Relaxed structures from a DFT study of these cases:
- an O vacancy with 2 N in place of 2 O beside it near the interface of amorphous Al2O3 on amorphous InGaZnO4
- an O vacancy near the interface of amorphous Al2O3 on amorphous InGaZnO4

They can include metastable forms and reference structures, such as a clean host or a free molecule. Learned potentials proposed many of the starting structures, and made any amorphous part.

A periodic cell (Al52Ga20In20N2O155Zn20, charge +1, net moment 1 μB), relaxed in r2SCAN:
269
Lattice="11 0 0 0 11 0 0 0 25.6374" pbc="T T T"
O 7.585 9.482 0.223
O 0.268 9.911 0.244
Ga 8.271 3.74 0.332
In 2.557 3.939 0.513
O 5.673 7.171 0.61
Zn 6.94 0.246 0.691
Zn 3.548 0.522 0.672
Ga 5.684 5.296 1.083
O 8.96 5.32 1.072
In 3.556 7.501 1.1
O 1.377 7.715 1.13
In 9.415 9.086 1.082
O 5.877 3.217 1.182
In 10.944 6.13 1.163
O 3.83 5.374 1.322
O 3.084 2.185 1.621
O 9.055 2.643 1.618
O 3.347 9.786 1.569
Zn 10.958 2.875 1.655
O 0.387 0.956 1.753
Zn 1.472 9.644 1.845
O 0.92 4.45 2.165
O 5.802 0.269 2.322
O 9.663 7.516 2.522
O 8.797 10.571 2.515
Ga 5.801 2.089 2.575
O 6.394 5.558 2.852
Zn 8.441 5.806 2.939
Ga 10.375 0.284 3.129
O 4.32 7.694 3.091
Ga 2.855 1.999 3.419
Zn 8.842 2.836 3.531
O 0.412 9.708 3.492
In 4.297 9.873 3.463
O 1.092 6.698 3.679
O 7.147 2.038 3.846
O 4.598 2.661 3.881
Zn 4.994 4.681 3.96
Ga 1.344 4.856 3.956
Ga 10.765 7.948 3.954
O 2.904 0.327 4.113
O 9.338 4.532 4.224
In 7.422 10.907 4.221
O 1.643 2.983 4.334
Zn 2.902 7.106 4.301
In 6.05 7.331 4.309
O 10.091 1.443 4.525
O 3.209 5.168 4.547
O 6.036 9.403 4.474
O 7.957 6.918 4.968
Zn 1.614 10.168 5.032
O 2.991 8.832 5.132
Ga 5.735 2.394 5.501
O 6.165 4.211 5.504
Zn 0.116 2.892 5.616
O 8.815 10.073 5.565
O 10.707 8.095 5.745
O 0.834 4.858 5.869
In 8.258 5.007 5.914
O 6.663 0.917 6.038
O 5.065 6.798 6.119
In 2.791 3.987 6.325
In 9.803 0.503 6.646
O 4.149 2.28 6.561
In 8.734 8.236 6.63
Zn 0.302 6.494 6.71
O 0.867 10.715 6.739
In 3.92 8.302 6.933
O 9.728 2.604 7.042
Zn 2.765 0.864 7.122
O 1.497 2.483 7.141
O 9.402 6.261 7.325
Zn 5.601 5.338 7.359
O 4.158 10.372 7.416
O 1.79 7.604 7.584
O 7.409 4.434 7.741
O 7.009 8.796 7.739
Ga 0.838 9.206 7.85
In 6.339 10.826 7.757
O 3.942 4.466 8.011
O 8.426 0.422 8.318
In 8.06 2.579 8.456
Ga 4.365 2.696 8.527
O 10.125 8.9 8.454
O 6.054 1.925 8.672
In 0.243 3.101 8.705
Zn 8.447 5.603 8.954
O 4.205 8.234 9.028
O 3.303 1.194 9.112
O 5.936 5.985 9.284
O 1.92 9.73 9.327
Ga 3.856 10.101 9.377
O 10.913 1.188 9.47
O 9.455 3.952 9.53
Zn 2.286 7.494 9.535
In 6.336 8.042 9.548
Zn 1.609 0.543 9.948
O 5.685 10.43 9.871
O 1.616 3.939 10.018
Ga 9.987 7.943 10.076
O 8.341 7.08 10.209
In 9.335 0.173 10.259
O 4.506 3.376 10.421
Ga 4.723 5.237 10.412
O 0.497 6.958 10.389
Zn 6.032 1.421 10.568
O 8.033 1.788 10.671
O 3.196 6.364 10.829
Ga 2.813 3.018 11.141
O 9.758 9.414 11.195
In 9.064 3.373 11.515
O 3.539 9.397 11.539
O 2.171 1.376 11.595
In 1.191 5.356 11.59
O 6.035 8.242 11.651
Ga 4.349 7.43 11.983
O 5.336 5.794 12.144
Zn 5.437 10.081 12.086
Zn 7.508 6.718 12.152
O 5.412 1.004 12.3
O 10.894 3.588 12.318
O 8.041 4.829 12.505
O 2.707 4.128 12.607
O 10.318 0.474 12.684
Ga 1.01 1.208 12.944
Ga 2.356 9.22 12.947
Ga 10.005 9.472 13.085
O 8.518 8.059 13.265
Zn 4.348 4.643 13.431
O 0.626 8.484 13.37
O 3.372 7.736 13.519
O 0.488 5.705 13.588
Ga 6.076 1.789 13.782
O 1.868 10.779 13.827
O 7.913 2.159 13.851
O 5.879 3.615 14.029
Al 0.03 4.047 14.077
Al 7.686 4.075 14.075
O 6.195 10.082 14.127
O 0.676 2.313 14.364
Ga 7.689 9.113 14.498
Al 0.627 7.129 14.565
In 9.588 1.2 14.696
O 9.402 3.905 14.875
N 9.3 10.11 14.898
O 7.377 5.585 15.069
O 4.065 5.685 15.222
Al 3.735 7.589 15.329
O 3.556 9.541 15.327
O 5.149 1.278 15.375
Al 5.075 10.485 15.411
O 5.6 7.579 15.49
O 2.004 6.901 15.621
Al 2.058 10.472 15.568
O 10.235 7.307 15.665
O 3.027 3.399 15.768
Al 5.734 5.761 15.848
O 0.687 4.291 15.926
Al 8.673 6.472 15.942
Al 2.444 5.113 15.993
Al 1.387 2.541 16.077
O 2.212 1.005 16.323
O 8.066 8.206 16.268
Al 9.948 9.016 16.303
O 0.686 9.61 16.303
Al 4.557 2.735 16.363
O 10.517 1.942 16.578
Al 9.782 3.634 16.674
O 5.678 4.102 16.734
Al 6.422 8.142 17.011
O 5.584 9.792 16.952
O 7.999 2.849 17.204
O 8.917 5.194 17.177
O 3.884 7.695 17.385
O 6.604 6.3 17.478
Al 7.208 4.45 17.586
O 2.464 5.259 17.784
O 2.809 10.248 17.837
O 4.243 1.987 17.937
O 1.536 2.632 18.049
Al 4.206 9.304 17.97
Al 1.105 9.634 18.044
Al 2.627 1.096 18.167
Al 7.835 1.473 18.198
O 10.105 9.147 18.305
Al 2.689 6.884 18.39
O 10.29 3.555 18.493
Al 10.895 1.839 18.612
O 1.333 7.995 18.585
N 6.412 0.474 18.661
Al 1.168 4.338 18.663
O 0.825 0.225 18.791
O 9.313 0.885 18.822
O 6.723 8.433 18.761
O 0.117 5.768 18.875
Al 9.448 5.068 19.227
Al 7.199 6.746 19.207
O 7.498 4.724 19.339
O 8.946 6.868 19.339
Al 10.69 7.444 19.261
Al 5.023 1.538 19.51
Al 9.465 10.291 19.601
O 4.547 9.311 19.729
Al 6.363 9.881 19.849
O 3.302 0.919 19.941
O 3.433 6.723 19.987
O 0.444 1.932 20.418
O 6.018 2.792 20.434
O 1.871 4.248 20.351
O 5.937 6.355 20.395
O 8.001 10.153 20.5
Al 0.963 0.209 20.692
Al 6.148 4.602 20.825
Al 4.838 7.726 20.819
O 2.049 9.761 20.826
O 5.584 0.368 20.894
O 9.773 4.724 20.945
O 0.105 7.491 20.985
O 10.455 10.323 21.017
Al 3.728 10.458 20.981
Al 2.939 5.46 21.105
Al 1.277 2.998 21.487
O 6.224 8.756 21.48
O 4.365 4.53 21.635
Al 6.602 1.65 21.847
Al 0.043 5.798 21.829
Al 1.657 8.183 21.784
O 3.593 8.271 22.035
O 8.272 2.33 22.243
O 1.805 6.286 22.174
Al 7.604 9.615 22.155
O 7.193 4.842 22.314
Al 8.883 4.203 22.409
O 0.981 0.479 22.495
O 2.667 2.461 22.515
O 0.411 3.976 22.641
O 3.857 10.944 22.762
Al 4.126 3.356 22.943
Al 10.604 10.239 22.851
O 6.98 0.092 23.01
O 9.075 9.077 22.981
O 5.602 2.4 23.125
O 9.766 5.951 23.087
Al 2.442 0.853 23.309
O 0.77 8.873 23.271
O 5.021 6.443 23.506
Al 6.569 5.763 23.713
Al 4.136 7.906 23.66
Al 9.266 7.466 23.781
Al 5.341 10.829 23.754
Al 8.718 1.733 23.878
O 10.001 0.526 24.166
O 9.306 3.543 24.203
O 7.564 7.176 24.189
Al 0.093 3.924 24.346
O 5.354 9.124 24.255
O 4.053 3.474 24.7
O 2.815 8.028 24.772
O 2.128 0.519 24.962
Al 5.712 2.648 25.033
Al 1.036 8.395 25.02
O 6.67 4.605 25.089
O 5.19 0.817 25.225
O 7.501 1.948 25.171
O 0.994 5.144 25.206
O 10.263 7.666 25.229
Al 6.557 8.233 25.213
O 0.565 2.563 25.352
Al 0.43 0.735 25.522

A periodic cell (Al52Ga20In20N2O155Zn20, charge +3, net moment 1 μB), relaxed in r2SCAN:
269
Lattice="11 0 0 0 11 0 0 0 25.6374" pbc="T T T"
Ga 8.352 3.713 0.096
O 7.637 9.427 0.172
O 0.314 9.873 0.255
In 2.656 3.966 0.537
Zn 3.549 0.528 0.727
O 5.799 7.148 0.704
Zn 6.904 0.036 0.899
In 9.464 9.05 1.038
Ga 5.752 5.263 1.125
In 3.655 7.51 1.115
O 5.829 3.183 1.196
O 9.055 5.2 1.172
In 0.065 6.121 1.226
O 1.457 7.707 1.16
O 3.903 5.384 1.366
Zn 0.146 2.857 1.61
O 9.191 3.003 1.617
O 3.376 9.782 1.609
O 0.273 0.946 1.696
O 3.014 2.181 1.661
Zn 1.5 9.623 1.863
O 1.008 4.445 2.197
O 5.748 0.261 2.44
O 8.723 10.595 2.399
O 9.662 7.492 2.501
Ga 5.837 2.108 2.619
O 6.432 5.51 2.899
Zn 8.447 5.842 3.038
Ga 10.305 0.254 3.09
O 4.321 7.674 3.129
Ga 2.852 2.017 3.475
O 0.365 9.707 3.462
In 4.253 9.857 3.543
Zn 8.914 2.893 3.569
O 7.276 2.019 3.737
O 1.05 6.677 3.672
O 4.61 2.662 3.917
Zn 4.984 4.695 3.989
Ga 1.357 4.846 4.007
Ga 10.741 7.947 3.954
O 2.87 0.339 4.146
In 7.343 10.906 4.177
O 9.399 4.571 4.28
Zn 2.865 7.097 4.279
O 1.63 2.99 4.389
In 6.024 7.311 4.36
O 10.125 1.467 4.458
O 6.001 9.376 4.539
O 3.209 5.173 4.612
O 7.947 6.89 4.967
Zn 1.557 10.187 5.026
O 2.913 8.822 5.115
O 8.808 10.081 5.424
O 6.157 4.212 5.539
Ga 5.613 2.442 5.589
Zn 0.14 2.954 5.682
O 10.663 8.118 5.741
O 6.502 0.914 5.926
O 0.853 4.91 5.923
In 8.277 4.987 5.965
O 5.024 6.799 6.169
In 9.76 0.575 6.464
In 2.772 4.09 6.468
In 8.686 8.267 6.575
O 4.073 2.36 6.663
Zn 0.26 6.532 6.739
O 0.805 10.765 6.719
In 3.83 8.306 6.932
O 9.679 2.67 6.992
Zn 2.689 0.893 7.166
O 1.474 2.546 7.222
Zn 5.622 5.378 7.407
O 9.379 6.303 7.359
O 4.066 10.378 7.391
O 1.708 7.664 7.586
In 6.224 10.817 7.647
O 6.981 8.814 7.675
O 7.391 4.458 7.779
Ga 0.772 9.274 7.85
O 8.333 0.454 8.051
O 3.962 4.517 8.171
In 8.019 2.58 8.457
O 10.028 9.014 8.461
Ga 4.319 2.663 8.646
O 6.016 1.907 8.675
In 0.178 3.102 8.77
Zn 8.48 5.577 8.993
O 4.142 8.243 9.016
O 3.27 1.119 9.155
O 5.911 6.02 9.348
O 1.848 9.723 9.35
Ga 3.816 10.111 9.413
O 10.87 1.165 9.459
Zn 2.189 7.568 9.55
In 6.279 8.102 9.499
O 9.379 3.889 9.599
O 5.715 10.357 9.772
In 9.279 10.951 9.829
Zn 1.551 0.531 10.007
Ga 9.935 7.92 10.045
O 1.558 3.97 10.052
Ga 4.504 5.227 10.225
O 8.283 7.101 10.189
O 0.411 6.919 10.319
Zn 6.106 1.24 10.533
O 4.387 3.363 10.472
O 8.087 1.575 10.555
O 3.086 6.399 10.803
O 9.902 9.468 11.08
Ga 2.711 3.061 11.231
O 3.576 9.436 11.515
O 2.072 1.406 11.627
In 9.022 3.118 11.59
In 1.069 5.386 11.607
O 6.031 8.164 11.634
Zn 7.12 6.314 11.778
Ga 4.312 7.401 11.926
O 5.209 5.712 12.032
Zn 5.497 9.993 12.208
O 5.416 0.944 12.251
O 10.848 3.579 12.334
O 8.022 4.74 12.41
O 2.6 4.192 12.68
Ga 10.212 9.586 12.891
Ga 2.462 9.265 12.993
O 10.36 0.436 13.091
Ga 1.059 1.228 13.084
O 0.715 8.544 13.359
Zn 4.294 4.661 13.454
O 3.46 7.77 13.509
O 7.905 2.189 13.637
O 0.332 5.795 13.592
Ga 6.049 1.814 13.703
O 8.782 8.872 13.664
O 1.978 10.819 13.87
O 5.859 3.639 14.024
Al 7.677 4.1 14.032
Al 0.051 4.082 14.072
O 6.128 10.144 14.172
O 0.761 2.397 14.418
Al 0.56 7.212 14.604
In 9.545 1.428 14.847
O 9.417 3.771 14.848
Ga 7.757 9.722 14.843
O 7.425 5.645 14.988
O 5.142 1.334 15.32
O 4.079 5.701 15.259
Al 3.756 7.599 15.33
O 3.524 9.539 15.361
Al 5.003 10.549 15.448
O 5.589 7.593 15.529
O 2.001 6.939 15.576
Al 2.04 10.501 15.625
O 10.204 7.468 15.743
O 3.05 3.47 15.839
Al 5.789 5.787 15.843
O 0.682 4.369 15.9
Al 2.415 5.171 16.008
Al 8.634 6.584 15.963
Al 1.444 2.595 16.133
N 8.716 10.857 16.078
O 2.278 1.046 16.345
Al 4.617 2.789 16.319
O 8.053 8.321 16.307
O 0.556 9.759 16.31
Al 9.788 9.195 16.518
O 10.68 2.055 16.682
Al 9.895 3.724 16.679
O 5.779 4.116 16.71
Al 6.41 8.179 17.014
O 5.548 9.833 16.98
O 8.162 2.781 17.112
O 8.969 5.224 17.096
O 6.706 6.331 17.427
O 3.877 7.709 17.404
Al 8.108 1.035 17.543
Al 7.342 4.333 17.543
O 2.279 5.336 17.817
O 2.773 10.233 17.833
O 4.355 1.979 17.866
Al 4.189 9.316 17.991
Al 1.066 9.652 18.041
O 1.633 2.657 18.129
Al 2.719 1.136 18.166
Al 2.683 6.921 18.398
O 10.086 9.17 18.406
O 10.448 3.739 18.524
O 1.252 7.945 18.478
N 6.621 0.471 18.563
Al 10.943 1.877 18.619
O 9.365 0.95 18.812
Al 1.232 4.317 18.841
O 6.765 8.421 18.773
O 0.85 0.219 18.852
Al 7.237 6.712 19.15
O 7.542 4.707 19.306
Al 10.669 7.508 19.302
Al 5.212 1.547 19.378
Al 9.431 4.987 19.445
O 9.006 6.796 19.357
Al 9.514 10.412 19.636
O 0.213 5.784 19.709
O 4.617 9.357 19.734
Al 6.47 9.923 19.791
O 3.464 0.966 19.879
O 3.513 6.738 19.937
O 0.523 1.952 20.448
O 5.988 2.837 20.447
O 2.091 4.159 20.412
O 6.002 6.359 20.39
O 8.074 10.147 20.544
Al 1.044 0.229 20.714
Al 6.137 4.623 20.826
Al 4.905 7.758 20.778
O 5.688 0.375 20.897
O 0.157 8.107 20.924
O 2.22 9.865 20.908
O 10.539 10.32 21.046
Al 3.889 10.586 20.965
O 9.676 4.358 21.069
Al 2.994 5.527 21.103
Al 1.456 2.92 21.53
O 6.259 8.754 21.507
O 4.399 4.609 21.732
Al 0.092 5.507 21.679
Al 6.546 1.708 21.778
Al 1.788 8.3 21.834
O 1.688 6.423 21.92
O 3.662 8.132 22.063
Al 7.667 9.538 22.153
O 8.224 2.132 22.331
O 7.171 4.734 22.332
Al 8.74 3.878 22.436
O 1.017 0.513 22.538
O 2.815 2.363 22.535
O 0.661 4.003 22.641
O 9.976 6.194 22.795
O 3.959 10.895 22.801
Al 10.676 10.216 22.883
Al 4.196 3.354 22.976
O 9.15 9.078 22.985
O 5.642 2.336 23.17
O 7.095 10.98 23.172
Al 2.516 0.783 23.343
O 0.886 8.921 23.326
Al 6.663 5.712 23.731
O 5.117 6.402 23.676
Al 9.393 7.463 23.728
Al 4.208 7.845 23.69
Al 8.402 1.145 23.836
Al 5.395 10.756 23.84
O 9.366 3.84 24.135
O 9.969 0.394 24.177
O 7.692 7.106 24.186
Al 0.158 3.936 24.308
O 5.403 9.056 24.303
O 4.112 3.442 24.732
O 2.878 7.969 24.791
O 2.157 0.496 24.996
Al 1.106 8.361 25.046
Al 5.738 2.575 25.09
O 6.744 4.584 25.131
O 7.58 1.941 25.198
O 1.067 5.104 25.246
O 10.338 7.598 25.237
Al 6.633 8.134 25.197
O 5.26 0.75 25.31
O 0.501 2.516 25.278
Al 0.418 0.703 25.483

A periodic cell (Al52Ga20In20N2O155Zn20, charge +3, net moment 1 μB), relaxed in r2SCAN:
269
Lattice="11 0 0 0 11 0 0 0 25.6374" pbc="T T T"
Ga 8.309 3.735 0.109
O 7.613 9.463 0.209
O 0.318 9.899 0.228
In 2.632 3.963 0.496
Zn 3.561 0.547 0.704
O 5.745 7.173 0.664
Zn 6.913 0.152 0.796
In 9.451 9.096 1.044
Ga 5.723 5.288 1.103
In 3.63 7.524 1.1
O 5.841 3.219 1.181
O 9.022 5.222 1.171
In 0.044 6.147 1.238
O 1.448 7.726 1.155
O 3.873 5.389 1.347
Zn 0.129 2.877 1.615
O 9.175 3.018 1.623
O 3.366 9.817 1.611
O 0.291 0.964 1.692
O 3.037 2.204 1.656
Zn 1.49 9.649 1.841
O 0.976 4.467 2.215
O 5.777 0.291 2.405
O 8.746 10.631 2.418
O 9.645 7.524 2.516
Ga 5.827 2.135 2.602
O 6.407 5.55 2.885
Zn 8.428 5.871 3.03
Ga 10.326 0.286 3.09
O 4.302 7.698 3.119
Ga 2.849 2.038 3.463
O 0.375 9.731 3.468
In 4.253 9.888 3.524
Zn 8.897 2.914 3.566
O 1.025 6.703 3.69
O 7.246 2.061 3.758
O 4.606 2.689 3.909
Zn 4.969 4.717 3.974
Ga 1.349 4.868 4.009
Ga 10.723 7.984 3.966
In 7.335 10.928 4.143
O 2.884 0.37 4.168
O 9.367 4.596 4.281
Zn 2.841 7.13 4.257
O 1.646 3.012 4.405
In 6 7.335 4.351
O 10.125 1.496 4.461
O 5.991 9.401 4.529
O 3.201 5.208 4.616
O 7.92 6.921 4.974
Zn 1.565 10.213 5.024
O 2.909 8.841 5.122
O 8.776 10.093 5.427
O 6.133 4.238 5.542
Ga 5.617 2.456 5.569
Zn 0.13 2.97 5.679
O 10.647 8.151 5.76
O 6.501 0.927 5.927
O 0.84 4.918 5.924
In 8.235 5.012 5.953
O 5.037 6.82 6.187
In 9.74 0.584 6.449
In 2.77 4.096 6.452
In 8.653 8.284 6.578
O 4.075 2.374 6.664
Zn 0.24 6.54 6.722
O 0.789 10.775 6.718
In 3.81 8.301 6.931
O 9.68 2.664 7.005
Zn 2.673 0.91 7.143
O 1.47 2.558 7.223
O 9.359 6.321 7.346
Zn 5.609 5.389 7.42
O 4.063 10.389 7.378
O 1.688 7.66 7.594
In 6.218 10.835 7.648
O 6.975 8.841 7.726
O 7.377 4.466 7.783
Ga 0.744 9.269 7.829
O 8.321 0.46 8.054
O 3.947 4.525 8.184
In 8.009 2.584 8.448
O 10.014 9.024 8.495
Ga 4.293 2.66 8.647
O 5.999 1.909 8.68
In 0.182 3.092 8.777
Zn 8.497 5.578 8.971
O 4.123 8.258 9.019
O 3.232 1.118 9.152
O 1.829 9.725 9.331
Ga 3.782 10.135 9.349
O 5.884 6.026 9.385
O 10.844 1.177 9.513
In 6.247 8.115 9.536
O 9.376 3.89 9.586
Zn 2.158 7.586 9.565
O 5.653 10.375 9.824
In 9.263 10.935 9.827
Zn 1.524 0.511 10.033
O 1.546 3.944 10.088
Ga 9.91 7.918 10.072
Ga 4.448 5.208 10.207
O 8.256 7.088 10.18
O 0.39 6.927 10.366
Zn 6.087 1.286 10.546
O 4.346 3.342 10.479
O 8.071 1.57 10.559
O 3.057 6.393 10.798
O 9.836 9.459 11.12
Ga 2.679 3.017 11.278
In 9.042 3.103 11.564
In 1.063 5.376 11.64
O 3.49 9.374 11.551
O 2.008 1.364 11.674
Zn 7.101 6.214 11.672
O 5.998 8.192 11.701
Ga 4.279 7.396 11.92
O 5.197 5.708 12.021
Zn 5.346 10.074 12.12
O 5.36 1.022 12.26
O 10.833 3.594 12.345
O 8.025 4.702 12.398
O 2.622 4.189 12.697
Ga 2.381 9.175 13.031
Ga 10.056 9.425 12.952
O 10.312 0.263 13.23
Ga 1.026 1.085 13.151
O 0.624 8.476 13.434
Zn 4.324 4.643 13.451
O 3.411 7.687 13.518
O 8.675 8.39 13.489
O 7.925 2.173 13.639
Ga 6.072 1.843 13.701
O 0.368 5.742 13.657
O 1.988 10.729 13.928
Al 7.74 4.096 14.038
O 5.91 3.67 14.062
Al 0.069 4.03 14.095
O 6.162 10.085 14.072
O 0.792 2.365 14.39
Ga 7.149 8.582 14.36
Al 0.554 7.143 14.691
In 9.471 1.35 14.874
O 9.436 3.728 14.884
O 7.505 5.652 14.994
O 5.216 1.307 15.316
O 4.191 5.743 15.295
Al 3.775 7.585 15.319
O 5.769 7.651 15.338
O 3.608 9.491 15.333
Al 5.088 10.525 15.393
O 2.041 6.895 15.613
Al 2.115 10.438 15.702
O 3.119 3.444 15.766
Al 5.886 5.716 15.857
O 10.215 7.388 15.859
O 0.731 4.304 15.958
Al 2.506 5.131 16.014
Al 1.48 2.548 16.104
Al 8.637 6.52 16.134
O 8.069 8.345 16.218
O 2.346 1.031 16.319
Al 4.646 2.744 16.342
O 0.59 9.702 16.325
N 8.892 10.852 16.314
Al 9.808 9.138 16.545
O 10.695 1.942 16.637
Al 9.914 3.605 16.712
O 5.829 4.085 16.745
O 5.603 9.827 16.94
Al 6.477 8.229 17.045
O 8.157 2.659 17.125
O 8.947 5.086 17.17
O 6.773 6.411 17.355
O 4.035 7.68 17.352
Al 7.362 4.158 17.628
Al 8.124 0.985 17.697
O 2.812 10.198 17.732
O 2.55 5.267 17.792
O 4.368 1.96 17.892
Al 4.243 9.315 17.97
O 1.652 2.64 18.084
Al 1.1 9.633 18.07
Al 2.722 1.106 18.174
Al 2.792 6.89 18.377
O 10.181 9.125 18.437
O 10.386 3.546 18.528
O 1.421 7.986 18.546
N 6.598 0.43 18.605
Al 10.972 1.826 18.665
Al 1.264 4.334 18.685
O 0.942 0.228 18.838
O 6.808 8.442 18.78
O 9.415 0.874 18.89
O 0.199 5.751 18.896
Al 9.533 5.037 19.249
Al 7.272 6.718 19.155
O 7.537 4.71 19.31
O 9.02 6.829 19.27
Al 10.773 7.427 19.259
Al 5.198 1.503 19.43
O 4.625 9.327 19.717
Al 9.537 10.318 19.687
O 3.472 0.879 19.879
Al 6.466 9.908 19.851
O 3.517 6.736 19.978
O 6.024 2.827 20.418
O 1.967 4.259 20.365
O 6.013 6.369 20.362
O 0.545 1.927 20.465
O 8.081 10.118 20.564
Al 1.031 0.205 20.744
Al 6.192 4.621 20.805
Al 4.914 7.742 20.806
O 5.718 0.373 20.919
O 2.139 9.778 20.852
O 9.821 4.702 20.969
O 0.185 7.491 20.973
Al 3.823 10.471 20.984
Al 3.016 5.485 21.114
O 10.54 10.308 21.075
Al 1.368 3.02 21.503
O 6.267 8.767 21.52
O 4.44 4.563 21.67
Al 6.63 1.734 21.765
Al 0.117 5.799 21.834
Al 1.727 8.179 21.785
O 3.665 8.263 22.03
O 1.884 6.304 22.18
Al 7.673 9.57 22.188
O 8.291 2.297 22.268
O 7.237 4.824 22.304
Al 8.921 4.148 22.416
O 2.749 2.433 22.503
O 1.045 0.447 22.559
O 0.526 4.014 22.651
O 3.944 10.947 22.775
Al 4.192 3.342 22.931
Al 10.677 10.195 22.879
O 9.139 9.047 23.015
O 7.153 0.088 23.135
O 5.654 2.346 23.14
O 9.866 5.992 23.076
Al 2.517 0.843 23.329
O 0.829 8.828 23.29
O 5.092 6.466 23.571
Al 6.629 5.756 23.696
Al 4.194 7.924 23.657
Al 8.5 1.346 23.787
Al 9.343 7.451 23.802
Al 5.419 10.845 23.773
O 9.992 0.448 24.163
O 9.352 3.69 24.18
O 7.641 7.14 24.221
Al 0.13 3.954 24.335
O 5.418 9.134 24.259
O 4.103 3.456 24.692
O 2.885 8.041 24.791
O 2.174 0.532 24.985
Al 1.1 8.374 25.031
Al 5.733 2.619 25.057
O 6.707 4.61 25.095
O 7.564 1.952 25.205
Al 6.599 8.199 25.203
O 5.248 0.797 25.275
O 0.572 2.555 25.308
O 1.038 5.139 25.26
O 10.312 7.627 25.283
Al 0.437 0.731 25.462
